Relaxed structures from a DFT study of an adlayer of atomic H on Si-terminated Mo3Si(110)

They can include metastable forms and reference structures, such as a clean host or a free molecule. Learned potentials proposed many of the starting structures, and made any amorphous part.

A slab (H8Mo48Si24), relaxed in rev-vdW-DF2 with the first 32 atoms held:
80
Lattice="11.9807 0 0 -3.9936 11.2955 0 0 0 22.5" pbc="T T F"
Si 5.99 0 6
Si 9.984 1.412 6
Si 1.997 2.824 6
Si 5.99 4.236 6
Si -1.997 5.648 6
Si 1.997 7.06 6
Si 5.99 8.472 6
Si -1.997 9.884 6
Mo 0.499 0.706 6.865
Mo 3.494 0.706 6.865
Mo -0.499 3.53 6.865
Mo 8.486 3.53 6.865
Mo 4.493 6.354 6.865
Mo 7.488 6.354 6.865
Mo 0.499 9.178 6.865
Mo 3.494 9.178 6.865
Mo 7.987 0.706 7.729
Mo 5.99 2.118 7.729
Mo 3.994 3.53 7.729
Mo 1.997 4.942 7.729
Mo 0 6.354 7.729
Mo -1.997 7.766 7.729
Mo 7.987 9.178 7.729
Mo 5.99 10.589 7.729
Mo 1.498 2.118 8.594
Mo 10.483 2.118 8.594
Mo 6.489 4.942 8.594
Mo 9.485 4.942 8.594
Mo 2.496 7.766 8.594
Mo 5.491 7.766 8.594
Mo -1.498 10.589 8.594
Mo 1.498 10.589 8.594
Si 0.008 0.004 9.448
Si 3.987 1.398 9.439
Si -0.023 4.235 9.436
Si 4 5.646 9.446
Si 7.981 7.066 9.441
Si 0.01 8.469 9.428
Si 3.995 9.892 9.431
Si 7.995 2.823 9.454
Mo 9.427 0.631 10.338
Mo 6.557 0.784 10.313
Mo 5.436 3.455 10.326
Mo 2.56 3.621 10.311
Mo 1.439 6.281 10.321
Mo -1.454 6.455 10.338
Mo -2.533 9.09 10.317
Mo 6.56 9.258 10.329
Mo 1.992 0.711 11.143
Mo 0.012 2.12 11.114
Mo 7.967 4.952 11.098
Mo 3.997 7.756 11.093
Mo 9.951 3.55 11.188
Mo 5.978 6.355 11.176
Mo 2.004 9.16 11.164
Mo 0.017 10.556 11.163
Mo 4.426 2.029 12.076
Mo 0.4 4.851 12.064
Mo 8.363 7.637 12.125
Mo 4.35 10.386 12.092
Mo 7.608 10.713 12.102
Mo 7.575 2.274 12.157
Mo 3.592 5.075 12.159
Mo -0.354 7.928 12.227
H 3.343 0.481 12.498
H -0.65 3.257 12.499
Si 6.093 0.11 12.713
Si 9.846 1.293 12.712
Si 2.07 2.965 12.699
Si 5.94 4.165 12.732
Si -1.947 5.787 12.712
Si 1.963 6.981 12.714
Si 6.051 8.568 12.724
Si -2.085 9.767 12.722
H 10.94 0.49 13.632
H 7.009 3.26 13.706
H 2.982 6.094 13.708
H 8.971 6.666 13.668
H 4.996 9.549 13.666
H -0.537 7.852 13.944

A slab (H12Mo48Si24), relaxed in rev-vdW-DF2 with the first 32 atoms held:
84
Lattice="11.9807 0 0 -3.9936 11.2955 0 0 0 22.5" pbc="T T F"
Si 5.99 0 6
Si 9.984 1.412 6
Si 1.997 2.824 6
Si 5.99 4.236 6
Si -1.997 5.648 6
Si 1.997 7.06 6
Si 5.99 8.472 6
Si -1.997 9.884 6
Mo 0.499 0.706 6.865
Mo 3.494 0.706 6.865
Mo -0.499 3.53 6.865
Mo 8.486 3.53 6.865
Mo 4.493 6.354 6.865
Mo 7.488 6.354 6.865
Mo 0.499 9.178 6.865
Mo 3.494 9.178 6.865
Mo 7.987 0.706 7.729
Mo 5.99 2.118 7.729
Mo 3.994 3.53 7.729
Mo 1.997 4.942 7.729
Mo 0 6.354 7.729
Mo -1.997 7.766 7.729
Mo 7.987 9.178 7.729
Mo 5.99 10.589 7.729
Mo 1.498 2.118 8.594
Mo 10.483 2.118 8.594
Mo 6.489 4.942 8.594
Mo 9.485 4.942 8.594
Mo 2.496 7.766 8.594
Mo 5.491 7.766 8.594
Mo -1.498 10.589 8.594
Mo 1.498 10.589 8.594
Si 0.004 0.009 9.446
Si 3.999 1.417 9.45
Si 8.006 2.823 9.438
Si -0.01 4.246 9.42
Si 7.99 7.069 9.443
Si 0.015 8.467 9.421
Si 3.989 9.893 9.429
Si 4 5.662 9.458
Mo 9.439 0.631 10.343
Mo 6.563 0.779 10.318
Mo 5.44 3.466 10.325
Mo 2.545 3.627 10.307
Mo 1.444 6.282 10.335
Mo -1.423 6.439 10.329
Mo -2.537 9.099 10.318
Mo 6.544 9.272 10.314
Mo 1.975 0.716 11.142
Mo 0.022 2.123 11.119
Mo 7.998 4.942 11.09
Mo 4.017 7.773 11.135
Mo -0.006 10.558 11.125
Mo 9.978 3.551 11.181
Mo 5.983 6.375 11.167
Mo 1.977 9.181 11.186
Mo 4.374 1.968 12.108
Mo 7.606 2.295 12.095
Mo 3.585 5.056 12.144
Mo 8.395 7.646 12.123
Mo 7.58 10.703 12.132
Mo 0.372 4.769 12.211
Mo -0.366 7.942 12.216
Mo 4.352 10.425 12.234
H 3.292 0.419 12.507
H 7.324 6.045 12.507
H -0.668 3.187 12.568
H 3.325 8.844 12.578
Si 6.09 0.174 12.715
Si 9.841 1.29 12.728
Si 2.114 2.967 12.724
Si 5.878 4.131 12.718
Si -1.876 5.821 12.719
Si 1.877 6.923 12.721
Si 6.105 8.624 12.731
Si -2.085 9.784 12.725
H 11.003 0.585 13.635
H 5.072 1.139 13.689
H 6.968 3.277 13.656
H 2.977 6.2 13.681
H 9.071 6.676 13.698
H 0.538 4.868 13.926
H -0.559 7.814 13.927
H 4.509 10.484 13.952

A slab (H12Mo48Si24), relaxed in rev-vdW-DF2 with the first 32 atoms held:
84
Lattice="11.9807 0 0 -3.9936 11.2955 0 0 0 22.5" pbc="T T F"
Si 5.99 0 6
Si 9.984 1.412 6
Si 1.997 2.824 6
Si 5.99 4.236 6
Si -1.997 5.648 6
Si 1.997 7.06 6
Si 5.99 8.472 6
Si -1.997 9.884 6
Mo 0.499 0.706 6.865
Mo 3.494 0.706 6.865
Mo -0.499 3.53 6.865
Mo 8.486 3.53 6.865
Mo 4.493 6.354 6.865
Mo 7.488 6.354 6.865
Mo 0.499 9.178 6.865
Mo 3.494 9.178 6.865
Mo 7.987 0.706 7.729
Mo 5.99 2.118 7.729
Mo 3.994 3.53 7.729
Mo 1.997 4.942 7.729
Mo 0 6.354 7.729
Mo -1.997 7.766 7.729
Mo 7.987 9.178 7.729
Mo 5.99 10.589 7.729
Mo 1.498 2.118 8.594
Mo 10.483 2.118 8.594
Mo 6.489 4.942 8.594
Mo 9.485 4.942 8.594
Mo 2.496 7.766 8.594
Mo 5.491 7.766 8.594
Mo -1.498 10.589 8.594
Mo 1.498 10.589 8.594
Si 3.994 1.427 9.43
Si 7.994 2.825 9.442
Si -0.006 4.249 9.444
Si 4.003 5.646 9.433
Si 0 8.469 9.438
Si 3.993 9.884 9.45
Si -3.984 11.282 9.422
Si 7.979 7.07 9.457
Mo 9.427 0.63 10.33
Mo 6.548 0.786 10.325
Mo 5.443 3.447 10.329
Mo 2.556 3.62 10.323
Mo 1.447 6.284 10.327
Mo -1.455 6.451 10.331
Mo -2.547 9.095 10.342
Mo 6.566 9.268 10.345
Mo 2.006 0.709 11.149
Mo 0.02 2.102 11.094
Mo 7.998 4.929 11.114
Mo 5.968 6.341 11.145
Mo 3.984 7.755 11.107
Mo -0.008 10.597 11.102
Mo 9.971 3.529 11.162
Mo 1.966 9.199 11.171
Mo 4.343 1.923 12.115
Mo 7.602 2.256 12.126
Mo 0.386 4.783 12.129
Mo 3.614 5.098 12.122
Mo -0.369 7.95 12.127
Mo 4.376 10.467 12.142
Mo 7.664 10.823 12.086
Mo 8.355 7.62 12.235
H -0.651 3.211 12.502
H 7.313 6.026 12.535
H 3.326 8.876 12.505
Si 6.021 8.563 12.646
Si 6.051 0.14 12.726
Si 9.882 1.298 12.725
Si 2.115 2.95 12.726
Si 5.864 4.104 12.713
Si -1.879 5.774 12.71
Si 1.888 6.942 12.724
Si -2.043 9.812 12.727
H 10.995 0.402 13.66
H 4.977 1.129 13.691
H 6.937 3.253 13.662
H 1.084 3.96 13.689
H 2.96 6.052 13.674
H 9.133 6.839 13.711
H 7.278 8.102 13.702
H -1.014 8.817 13.691
H 5.234 9.565 13.705

A slab (H12Mo48Si24), relaxed in rev-vdW-DF2 with the first 32 atoms held:
84
Lattice="11.9807 0 0 -3.9936 11.2955 0 0 0 22.5" pbc="T T F"
Si 5.99 0 6
Si 9.984 1.412 6
Si 1.997 2.824 6
Si 5.99 4.236 6
Si -1.997 5.648 6
Si 1.997 7.06 6
Si 5.99 8.472 6
Si -1.997 9.884 6
Mo 0.499 0.706 6.865
Mo 3.494 0.706 6.865
Mo -0.499 3.53 6.865
Mo 8.486 3.53 6.865
Mo 4.493 6.354 6.865
Mo 7.488 6.354 6.865
Mo 0.499 9.178 6.865
Mo 3.494 9.178 6.865
Mo 7.987 0.706 7.729
Mo 5.99 2.118 7.729
Mo 3.994 3.53 7.729
Mo 1.997 4.942 7.729
Mo 0 6.354 7.729
Mo -1.997 7.766 7.729
Mo 7.987 9.178 7.729
Mo 5.99 10.589 7.729
Mo 1.498 2.118 8.594
Mo 10.483 2.118 8.594
Mo 6.489 4.942 8.594
Mo 9.485 4.942 8.594
Mo 2.496 7.766 8.594
Mo 5.491 7.766 8.594
Mo -1.498 10.589 8.594
Mo 1.498 10.589 8.594
Si 3.999 1.42 9.415
Si 8.001 2.825 9.445
Si -0.002 4.247 9.422
Si 7.991 7.061 9.443
Si 0.009 8.48 9.437
Si 3.987 9.886 9.434
Si 0.005 0.005 9.459
Si 4.005 5.659 9.452
Mo 9.447 0.628 10.329
Mo 6.526 0.81 10.307
Mo 5.442 3.459 10.336
Mo 2.556 3.623 10.304
Mo 1.44 6.29 10.333
Mo -1.413 6.43 10.321
Mo -2.541 9.114 10.315
Mo 6.573 9.26 10.314
Mo 1.991 0.742 11.124
Mo 0.025 2.127 11.129
Mo 7.993 4.915 11.088
Mo 4.02 7.771 11.117
Mo 9.975 3.551 11.179
Mo 5.978 6.359 11.169
Mo 1.979 9.181 11.174
Mo 0.01 10.594 11.17
Mo 3.578 5.089 12.121
Mo 8.385 7.591 12.081
Mo 4.408 10.486 12.075
Mo 4.346 1.96 12.203
Mo 7.563 2.226 12.159
Mo 0.369 4.784 12.214
Mo -0.375 7.92 12.24
Mo 7.619 10.755 12.228
H 7.304 6.008 12.511
H 3.357 8.901 12.509
H 3.247 0.428 12.571
H -0.67 3.208 12.57
Si 6.089 0.153 12.709
Si 9.855 1.309 12.711
Si 2.105 3.008 12.72
Si 5.841 4.121 12.723
Si -1.89 5.823 12.72
Si 1.888 6.951 12.721
Si 6.113 8.63 12.721
Si -2.051 9.728 12.682
H 6.991 3.396 13.645
H 11.004 0.498 13.663
H 2.969 6.21 13.685
H 9.015 6.724 13.685
H -3.179 10.472 13.68
H 4.451 2.026 13.925
H 0.532 4.882 13.928
H -0.55 7.748 13.947

A slab (H12Mo48Si24), relaxed in rev-vdW-DF2 with the first 32 atoms held:
84
Lattice="11.9807 0 0 -3.9936 11.2955 0 0 0 22.5" pbc="T T F"
Si 5.99 0 6
Si 9.984 1.412 6
Si 1.997 2.824 6
Si 5.99 4.236 6
Si -1.997 5.648 6
Si 1.997 7.06 6
Si 5.99 8.472 6
Si -1.997 9.884 6
Mo 0.499 0.706 6.865
Mo 3.494 0.706 6.865
Mo -0.499 3.53 6.865
Mo 8.486 3.53 6.865
Mo 4.493 6.354 6.865
Mo 7.488 6.354 6.865
Mo 0.499 9.178 6.865
Mo 3.494 9.178 6.865
Mo 7.987 0.706 7.729
Mo 5.99 2.118 7.729
Mo 3.994 3.53 7.729
Mo 1.997 4.942 7.729
Mo 0 6.354 7.729
Mo -1.997 7.766 7.729
Mo 7.987 9.178 7.729
Mo 5.99 10.589 7.729
Mo 1.498 2.118 8.594
Mo 10.483 2.118 8.594
Mo 6.489 4.942 8.594
Mo 9.485 4.942 8.594
Mo 2.496 7.766 8.594
Mo 5.491 7.766 8.594
Mo -1.498 10.589 8.594
Mo 1.498 10.589 8.594
Si 3.996 1.409 9.445
Si 7.992 2.812 9.435
Si -0.009 4.244 9.434
Si 4.003 5.644 9.436
Si 7.988 7.068 9.431
Si 0.005 8.469 9.435
Si -3.989 11.286 9.444
Si 3.987 9.888 9.451
Mo 9.445 0.617 10.327
Mo 6.545 0.782 10.334
Mo 5.442 3.443 10.329
Mo 2.561 3.622 10.323
Mo 1.435 6.283 10.324
Mo -1.434 6.438 10.335
Mo -2.546 9.094 10.321
Mo 6.555 9.258 10.335
Mo 1.982 0.734 11.117
Mo 0.005 2.112 11.101
Mo 7.971 4.938 11.091
Mo 4.012 7.744 11.103
Mo -0.004 10.565 11.149
Mo 9.952 3.548 11.161
Mo 5.992 6.353 11.16
Mo 1.964 9.163 11.183
Mo 4.379 1.978 12.141
Mo 7.612 2.289 12.118
Mo 0.373 4.765 12.115
Mo 3.636 5.088 12.11
Mo 8.35 7.558 12.097
Mo 4.377 10.419 12.139
Mo 7.642 10.761 12.175
Mo -0.378 7.884 12.27
H 3.279 0.432 12.512
H -0.677 3.207 12.511
H 3.346 8.837 12.515
Si 6.099 0.133 12.732
Si 9.862 1.299 12.701
Si 2.102 2.983 12.732
Si 5.941 4.157 12.718
Si -1.926 5.773 12.723
Si 1.906 6.922 12.712
Si 6.121 8.597 12.739
Si -2.043 9.7 12.682
H -3.163 10.477 13.642
H 10.948 0.398 13.651
H 5.089 1.153 13.697
H 6.95 3.171 13.679
H 1.05 4.024 13.703
H 2.942 6.074 13.678
H 8.958 6.665 13.668
H 5.079 9.612 13.7
H -0.564 7.706 13.974

A slab (H16Mo48Si24), relaxed in rev-vdW-DF2 with the first 32 atoms held:
88
Lattice="11.9807 0 0 -3.9936 11.2955 0 0 0 22.5" pbc="T T F"
Si 5.99 0 6
Si 9.984 1.412 6
Si 1.997 2.824 6
Si 5.99 4.236 6
Si -1.997 5.648 6
Si 1.997 7.06 6
Si 5.99 8.472 6
Si -1.997 9.884 6
Mo 0.499 0.706 6.865
Mo 3.494 0.706 6.865
Mo -0.499 3.53 6.865
Mo 8.486 3.53 6.865
Mo 4.493 6.354 6.865
Mo 7.488 6.354 6.865
Mo 0.499 9.178 6.865
Mo 3.494 9.178 6.865
Mo 7.987 0.706 7.729
Mo 5.99 2.118 7.729
Mo 3.994 3.53 7.729
Mo 1.997 4.942 7.729
Mo 0 6.354 7.729
Mo -1.997 7.766 7.729
Mo 7.987 9.178 7.729
Mo 5.99 10.589 7.729
Mo 1.498 2.118 8.594
Mo 10.483 2.118 8.594
Mo 6.489 4.942 8.594
Mo 9.485 4.942 8.594
Mo 2.496 7.766 8.594
Mo 5.491 7.766 8.594
Mo -1.498 10.589 8.594
Mo 1.498 10.589 8.594
Si 4.001 1.414 9.412
Si 0.003 4.252 9.415
Si 8 7.075 9.442
Si 0.008 8.479 9.44
Si 3.994 9.889 9.419
Si 0.002 0.015 9.458
Si 7.994 2.823 9.46
Si 3.998 5.652 9.456
Mo 9.426 0.643 10.336
Mo 6.551 0.786 10.312
Mo 5.447 3.454 10.325
Mo 2.555 3.626 10.306
Mo 1.461 6.283 10.333
Mo -1.435 6.45 10.317
Mo -2.543 9.118 10.331
Mo 6.563 9.273 10.316
Mo 1.999 0.74 11.122
Mo 0.035 2.142 11.134
Mo 8 4.931 11.111
Mo 5.982 6.368 11.114
Mo 4.022 7.771 11.13
Mo 9.985 3.561 11.15
Mo 1.986 9.187 11.171
Mo 0.015 10.584 11.163
Mo 4.359 1.929 12.171
Mo 0.383 4.774 12.212
Mo 3.616 5.106 12.227
Mo 8.356 7.578 12.199
Mo 4.361 10.403 12.2
Mo 7.624 10.797 12.209
Mo 7.599 2.279 12.26
Mo -0.381 7.936 12.252
H 7.245 6.015 12.537
H 3.241 0.408 12.566
Si 9.89 1.293 12.641
H -0.71 3.207 12.571
Si 5.898 4.103 12.639
H 3.298 8.837 12.57
Si 6.107 0.167 12.726
Si 2.126 3.003 12.72
Si -1.868 5.794 12.686
Si 1.863 6.951 12.7
Si 6.102 8.643 12.687
Si -2.053 9.745 12.687
H 10.904 0.468 13.682
H 8.774 1.933 13.713
H 6.875 3.26 13.712
H 4.775 4.763 13.696
H 2.958 6.168 13.671
H 9.079 6.728 13.683
H 7.409 8.033 13.703
H -3.223 10.435 13.676
H 4.443 2.064 13.889
H 0.512 4.883 13.928
H 4.443 10.575 13.913
H -0.499 7.785 13.967

A slab (H16Mo48Si24), relaxed in rev-vdW-DF2 with the first 32 atoms held:
88
Lattice="11.9807 0 0 -3.9936 11.2955 0 0 0 22.5" pbc="T T F"
Si 5.99 0 6
Si 9.984 1.412 6
Si 1.997 2.824 6
Si 5.99 4.236 6
Si -1.997 5.648 6
Si 1.997 7.06 6
Si 5.99 8.472 6
Si -1.997 9.884 6
Mo 0.499 0.706 6.865
Mo 3.494 0.706 6.865
Mo -0.499 3.53 6.865
Mo 8.486 3.53 6.865
Mo 4.493 6.354 6.865
Mo 7.488 6.354 6.865
Mo 0.499 9.178 6.865
Mo 3.494 9.178 6.865
Mo 7.987 0.706 7.729
Mo 5.99 2.118 7.729
Mo 3.994 3.53 7.729
Mo 1.997 4.942 7.729
Mo 0 6.354 7.729
Mo -1.997 7.766 7.729
Mo 7.987 9.178 7.729
Mo 5.99 10.589 7.729
Mo 1.498 2.118 8.594
Mo 10.483 2.118 8.594
Mo 6.489 4.942 8.594
Mo 9.485 4.942 8.594
Mo 2.496 7.766 8.594
Mo 5.491 7.766 8.594
Mo -1.498 10.589 8.594
Mo 1.498 10.589 8.594
Si 7.99 2.82 9.439
Si -0.004 4.249 9.415
Si 3.995 5.652 9.437
Si 0.007 8.476 9.436
Si 7.983 11.294 9.428
Si 4.002 1.416 9.456
Si 7.987 7.064 9.453
Si 3.992 9.887 9.463
Mo 9.44 0.637 10.326
Mo 6.532 0.791 10.324
Mo 5.438 3.464 10.324
Mo 2.554 3.621 10.305
Mo 1.426 6.294 10.328
Mo -1.438 6.444 10.326
Mo -2.539 9.088 10.323
Mo 6.574 9.261 10.339
Mo 1.972 0.719 11.084
Mo 0.023 2.138 11.125
Mo 7.998 4.924 11.099
Mo 5.977 6.338 11.149
Mo 4.006 7.751 11.099
Mo -0.022 10.57 11.144
Mo 9.987 3.554 11.161
Mo 1.981 9.159 11.175
Mo 7.617 2.327 12.124
Mo 3.606 5.109 12.11
Mo 4.342 1.943 12.224
Mo 0.368 4.779 12.236
Mo 8.351 7.574 12.238
Mo 4.399 10.446 12.152
Mo 7.659 10.835 12.15
Mo -0.373 7.919 12.297
H 3.243 0.41 12.54
H 7.27 5.997 12.543
H 3.334 8.85 12.529
H -0.696 3.204 12.568
H 0.697 9.51 12.617
Si 6.177 0.19 12.713
Si 9.838 1.317 12.707
Si 2.088 2.994 12.678
Si 5.855 4.1 12.728
Si -1.893 5.782 12.697
Si 1.891 6.889 12.719
Si 6.043 8.567 12.651
Si -2.102 9.707 12.688
H 10.983 0.471 13.627
H -3.243 10.508 13.648
H 5.06 1.079 13.689
H 3.311 2.307 13.711
H 7.001 3.263 13.672
H 2.996 6.138 13.686
H 9.047 6.714 13.72
H 7.336 8.14 13.701
H 5.206 9.552 13.715
H 0.519 4.911 13.948
H -0.461 7.77 14.009

A slab (H16Mo48Si24), relaxed in rev-vdW-DF2 with the first 32 atoms held:
88
Lattice="11.9807 0 0 -3.9936 11.2955 0 0 0 22.5" pbc="T T F"
Si 5.99 0 6
Si 9.984 1.412 6
Si 1.997 2.824 6
Si 5.99 4.236 6
Si -1.997 5.648 6
Si 1.997 7.06 6
Si 5.99 8.472 6
Si -1.997 9.884 6
Mo 0.499 0.706 6.865
Mo 3.494 0.706 6.865
Mo -0.499 3.53 6.865
Mo 8.486 3.53 6.865
Mo 4.493 6.354 6.865
Mo 7.488 6.354 6.865
Mo 0.499 9.178 6.865
Mo 3.494 9.178 6.865
Mo 7.987 0.706 7.729
Mo 5.99 2.118 7.729
Mo 3.994 3.53 7.729
Mo 1.997 4.942 7.729
Mo 0 6.354 7.729
Mo -1.997 7.766 7.729
Mo 7.987 9.178 7.729
Mo 5.99 10.589 7.729
Mo 1.498 2.118 8.594
Mo 10.483 2.118 8.594
Mo 6.489 4.942 8.594
Mo 9.485 4.942 8.594
Mo 2.496 7.766 8.594
Mo 5.491 7.766 8.594
Mo -1.498 10.589 8.594
Mo 1.498 10.589 8.594
Si 3.989 1.413 9.435
Si 7.985 2.823 9.44
Si 0.004 4.221 9.421
Si 3.983 5.639 9.43
Si 7.974 7.053 9.426
Si 0.003 8.465 9.443
Si 3.986 9.878 9.426
Si 7.986 11.288 9.448
Mo 9.455 0.626 10.299
Mo 6.544 0.788 10.305
Mo 5.427 3.466 10.299
Mo 2.554 3.57 10.342
Mo 1.452 6.29 10.298
Mo -1.445 6.424 10.32
Mo -2.536 9.113 10.303
Mo 6.51 9.256 10.341
Mo 9.962 3.547 11.097
Mo 7.997 4.915 11.135
Mo 5.975 6.321 11.127
Mo 0.027 10.578 11.114
Mo 1.987 0.684 11.185
Mo -0.019 2.107 11.161
Mo 3.977 7.738 11.155
Mo 1.968 9.175 11.159
Mo 0.425 4.861 12.012
Mo 8.417 7.657 11.998
Mo 7.583 2.254 12.106
Mo 4.354 10.429 12.136
Mo 4.402 1.942 12.166
Mo 3.572 5.054 12.229
Mo -0.443 7.847 12.277
Mo 7.555 10.703 12.288
H -0.698 3.314 12.506
H 7.298 6.13 12.501
H 3.326 0.394 12.563
H 0.68 0.983 12.579
H 4.691 6.594 12.558
H 3.317 8.892 12.568
Si 6.102 0.153 12.719
Si 9.853 1.236 12.707
Si 5.907 4.047 12.726
Si 1.87 6.926 12.736
Si -2.142 9.72 12.717
Si -1.927 5.779 12.828
Si 2.17 2.974 12.874
Si 6.061 8.667 12.854
H -0.909 9.088 13.644
H 8.826 2.052 13.675
H 4.203 2.015 13.886
H 3.368 4.775 13.924
H -0.707 7.182 13.853
H 4.455 10.41 13.863
H 7.341 10.458 13.98
H 1.58 2.705 14.227
H 9.813 5.297 14.234
H 5.98 8.006 14.198

A slab (H20Mo48Si24), relaxed in rev-vdW-DF2 with the first 32 atoms held:
92
Lattice="11.9807 0 0 -3.9936 11.2955 0 0 0 22.5" pbc="T T F"
Si 5.99 0 6
Si 9.984 1.412 6
Si 1.997 2.824 6
Si 5.99 4.236 6
Si -1.997 5.648 6
Si 1.997 7.06 6
Si 5.99 8.472 6
Si -1.997 9.884 6
Mo 0.499 0.706 6.865
Mo 3.494 0.706 6.865
Mo -0.499 3.53 6.865
Mo 8.486 3.53 6.865
Mo 4.493 6.354 6.865
Mo 7.488 6.354 6.865
Mo 0.499 9.178 6.865
Mo 3.494 9.178 6.865
Mo 7.987 0.706 7.729
Mo 5.99 2.118 7.729
Mo 3.994 3.53 7.729
Mo 1.997 4.942 7.729
Mo 0 6.354 7.729
Mo -1.997 7.766 7.729
Mo 7.987 9.178 7.729
Mo 5.99 10.589 7.729
Mo 1.498 2.118 8.594
Mo 10.483 2.118 8.594
Mo 6.489 4.942 8.594
Mo 9.485 4.942 8.594
Mo 2.496 7.766 8.594
Mo 5.491 7.766 8.594
Mo -1.498 10.589 8.594
Mo 1.498 10.589 8.594
Si 3.986 1.417 9.417
Si 7.986 2.826 9.422
Si -0.007 4.227 9.405
Si 3.984 5.631 9.442
Si 7.983 7.046 9.414
Si -0.003 8.453 9.447
Si 3.993 9.891 9.412
Si 7.982 11.285 9.43
Mo 6.532 0.779 10.286
Mo 5.434 3.465 10.289
Mo 1.459 6.304 10.285
Mo -2.523 9.115 10.283
Mo 6.523 9.222 10.329
Mo 9.451 0.655 10.361
Mo 2.527 3.583 10.358
Mo -1.458 6.406 10.361
Mo 0.003 2.103 11.13
Mo 9.974 3.52 11.122
Mo 7.969 4.922 11.127
Mo 5.971 6.343 11.143
Mo 3.98 7.766 11.137
Mo 1.981 9.19 11.149
Mo 0.024 10.582 11.106
Mo 1.996 0.686 11.152
Mo 4.386 1.944 12.132
Mo 7.549 2.274 12.147
Mo 0.392 4.789 12.061
Mo 8.388 7.599 12.076
Mo 4.383 10.504 12.127
Mo 3.557 5.06 12.231
Mo -0.413 7.88 12.249
Mo 7.594 10.688 12.159
H 3.288 0.408 12.55
H -0.697 3.262 12.528
H 8.706 3.761 12.542
H 3.369 8.902 12.543
H 0.611 0.993 12.557
H 7.334 6.077 12.554
H 4.661 6.628 12.552
Si 6.072 0.151 12.697
Si 5.837 4.043 12.728
Si 1.862 6.914 12.739
Si -2.154 9.716 12.69
Si 2.108 3.038 12.945
Si 6.175 8.602 12.873
Si 9.792 1.184 12.963
Si -1.838 5.859 12.952
H -0.958 9.092 13.638
H 0.375 4.767 13.788
H -0.726 7.153 13.814
H 8.399 7.653 13.804
H 4.814 11.027 13.758
H 4.304 2.006 13.856
H 7.683 2.174 13.867
H 3.283 4.725 13.912
H 7.385 10.6 13.873
H 5.684 8.271 14.248
H 10.222 1.688 14.298
H 1.75 2.509 14.295
H 9.754 5.299 14.28

A slab (H20Mo48Si24), relaxed in rev-vdW-DF2 with the first 32 atoms held:
92
Lattice="11.9807 0 0 -3.9936 11.2955 0 0 0 22.5" pbc="T T F"
Si 5.99 0 6
Si 9.984 1.412 6
Si 1.997 2.824 6
Si 5.99 4.236 6
Si -1.997 5.648 6
Si 1.997 7.06 6
Si 5.99 8.472 6
Si -1.997 9.884 6
Mo 0.499 0.706 6.865
Mo 3.494 0.706 6.865
Mo -0.499 3.53 6.865
Mo 8.486 3.53 6.865
Mo 4.493 6.354 6.865
Mo 7.488 6.354 6.865
Mo 0.499 9.178 6.865
Mo 3.494 9.178 6.865
Mo 7.987 0.706 7.729
Mo 5.99 2.118 7.729
Mo 3.994 3.53 7.729
Mo 1.997 4.942 7.729
Mo 0 6.354 7.729
Mo -1.997 7.766 7.729
Mo 7.987 9.178 7.729
Mo 5.99 10.589 7.729
Mo 1.498 2.118 8.594
Mo 10.483 2.118 8.594
Mo 6.489 4.942 8.594
Mo 9.485 4.942 8.594
Mo 2.496 7.766 8.594
Mo 5.491 7.766 8.594
Mo -1.498 10.589 8.594
Mo 1.498 10.589 8.594
Si 3.986 1.418 9.422
Si 7.99 2.831 9.423
Si -0.007 4.232 9.415
Si 3.979 5.637 9.448
Si 7.987 7.05 9.425
Si 4.002 9.892 9.413
Si 7.988 11.284 9.426
Si 0.002 8.474 9.464
Mo 6.533 0.785 10.284
Mo 5.436 3.474 10.29
Mo 1.451 6.29 10.3
Mo -1.44 6.427 10.305
Mo -2.539 9.103 10.297
Mo 6.52 9.223 10.33
Mo 9.46 0.661 10.363
Mo 2.53 3.579 10.36
Mo 0 2.109 11.125
Mo 9.985 3.534 11.132
Mo 7.984 4.936 11.132
Mo 5.98 6.346 11.14
Mo 2.016 9.208 11.112
Mo 0.013 10.61 11.111
Mo 1.992 0.697 11.151
Mo 3.994 7.775 11.158
Mo 4.392 1.943 12.149
Mo 7.575 2.302 12.136
Mo 0.354 4.777 12.134
Mo 8.388 7.566 12.141
Mo 4.382 10.501 12.137
Mo 3.579 5.045 12.249
Mo -0.372 7.941 12.243
Mo 7.592 10.682 12.158
H 0.719 9.478 12.532
H 3.282 0.432 12.575
H 0.611 0.991 12.554
H -0.668 3.193 12.56
H 8.715 3.764 12.569
H 7.259 6.089 12.575
H 4.694 6.616 12.562
H 3.333 8.908 12.57
Si 6.12 0.207 12.716
Si 5.842 4.03 12.738
Si -1.86 5.828 12.725
Si 1.878 6.821 12.703
Si -2.17 9.687 12.696
Si 2.132 2.998 12.935
Si 6.154 8.61 12.878
Si 9.782 1.176 12.968
H 0.74 7.584 13.708
H -1.072 8.867 13.711
H 4.795 11.018 13.773
H 4.305 2.021 13.871
H 7.72 2.196 13.857
H 0.479 4.814 13.854
H 3.402 4.78 13.95
H 8.315 7.712 13.861
H 7.383 10.599 13.872
H 10.234 1.672 14.298
H 1.726 2.498 14.282
H 5.689 8.261 14.257
